Relaxed crystal structures

Sc3Co4Ge4 (Immm), relaxed in r2SCAN:
{"group": "Immm", "cell": {"a": 12.872, "b": 6.537, "c": 3.966}, "sites": [["Sc", "2d", 0.5, 0, 0.5], ["Sc", "4e", 0.1255, 0, 0], ["Co", "8n", 0.3241, 0.1831, 0], ["Ge", "4f", 0.2238, 0.5, 0], ["Ge", "4h", 0, 0.1948, 0.5]]}

Hf3Fe4Ge4 (Immm), relaxed in r2SCAN:
{"group": "Immm", "cell": {"a": 13.149, "b": 6.98, "c": 3.693}, "sites": [["Hf", "2d", 0.5, 0, 0.5], ["Hf", "4e", 0.1227, 0, 0], ["Fe", "8n", 0.3234, 0.2051, 0], ["Ge", "4f", 0.2172, 0.5, 0], ["Ge", "4h", 0, 0.1991, 0.5]]}

Mg3Co4Ge4 (Immm), relaxed in r2SCAN:
{"group": "Immm", "cell": {"a": 12.554, "b": 6.663, "c": 3.961}, "sites": [["Mg", "2d", 0.5, 0, 0.5], ["Mg", "4e", 0.1237, 0, 0], ["Co", "8n", 0.3235, 0.1811, 0], ["Ge", "4f", 0.2262, 0.5, 0], ["Ge", "4h", 0, 0.1922, 0.5]]}

Hf3Fe4Ge4 (Immm), relaxed in LDA:
{"group": "Immm", "cell": {"a": 12.592, "b": 6.479, "c": 3.78}, "sites": [["Hf", "2d", 0.5, 0, 0.5], ["Hf", "4e", 0.1279, 0, 0], ["Fe", "8n", 0.3233, 0.1947, 0], ["Ge", "4f", 0.2171, 0.5, 0], ["Ge", "4h", 0, 0.1999, 0.5]]}

Zr3Fe4Ge4 (I4/mmm), relaxed in r2SCAN:
{"group": "I4/mmm", "cell": {"a": 3.75, "c": 24.946}, "sites": [["Zr", "2a", 0, 0, 0], ["Zr", "4e", 0, 0, 0.2921], ["Fe", "8g", 0, 0.5, 0.1102], ["Ge", "4e", 0, 0, 0.4514], ["Ge", "4e", 0, 0, 0.1784]]}

Mg3Co4Ge4 (I4/mmm), relaxed in r2SCAN:
{"group": "I4/mmm", "cell": {"a": 3.852, "c": 22.192}, "sites": [["Mg", "2a", 0, 0, 0], ["Mg", "4e", 0, 0, 0.2993], ["Co", "8g", 0, 0.5, 0.1125], ["Ge", "4e", 0, 0, 0.4437], ["Ge", "4e", 0, 0, 0.174]]}

Th3Fe4Ge4 (I4/mmm), relaxed in r2SCAN:
{"group": "I4/mmm", "cell": {"a": 4.067, "c": 25.783}, "sites": [["Th", "2a", 0, 0, 0], ["Th", "4e", 0, 0, 0.2965], ["Fe", "8g", 0, 0.5, 0.1047], ["Ge", "4e", 0, 0, 0.4501], ["Ge", "4e", 0, 0, 0.1664]]}

Na3Co4Ge4 (I-43m), relaxed in PBEsol:
{"group": "I-43m", "cell": {"a": 7.12}, "sites": [["Na", "6b", 0, 0.5, 0.5], ["Co", "8c", 0.3756, 0.3756, 0.3756], ["Ge", "8c", 0.1916, 0.1916, 0.1916]]}

Zr3V4Ge4 (I4/mmm), relaxed in PBEsol:
{"group": "I4/mmm", "cell": {"a": 3.694, "c": 25.905}, "sites": [["Zr", "2a", 0, 0, 0], ["Zr", "4e", 0, 0, 0.29], ["V", "8g", 0, 0.5, 0.1106], ["Ge", "4e", 0, 0, 0.4534], ["Ge", "4e", 0, 0, 0.1799]]}

Zr3Cr4Ge4 (I4/mmm), relaxed in r2SCAN:
{"group": "I4/mmm", "cell": {"a": 3.849, "c": 25.159}, "sites": [["Zr", "2a", 0, 0, 0], ["Zr", "4e", 0, 0, 0.2922], ["Cr", "8g", 0, 0.5, 0.1097], ["Ge", "4e", 0, 0, 0.4526], ["Ge", "4e", 0, 0, 0.1801]]}

Zr3Cr4Ge4 (I4/mmm), relaxed in PBEsol:
{"group": "I4/mmm", "cell": {"a": 3.745, "c": 24.769}, "sites": [["Zr", "2a", 0, 0, 0], ["Zr", "4e", 0, 0, 0.2935], ["Cr", "8g", 0, 0.5, 0.1102], ["Ge", "4e", 0, 0, 0.4514], ["Ge", "4e", 0, 0, 0.1784]]}

Ti3Fe4Ge4 (Immm), relaxed in r2SCAN:
{"group": "Immm", "cell": {"a": 12.862, "b": 6.96, "c": 3.536}, "sites": [["Ti", "2d", 0.5, 0, 0.5], ["Ti", "4e", 0.1198, 0, 0], ["Fe", "8n", 0.3243, 0.2079, 0], ["Ge", "4f", 0.2197, 0.5, 0], ["Ge", "4h", 0, 0.1954, 0.5]]}
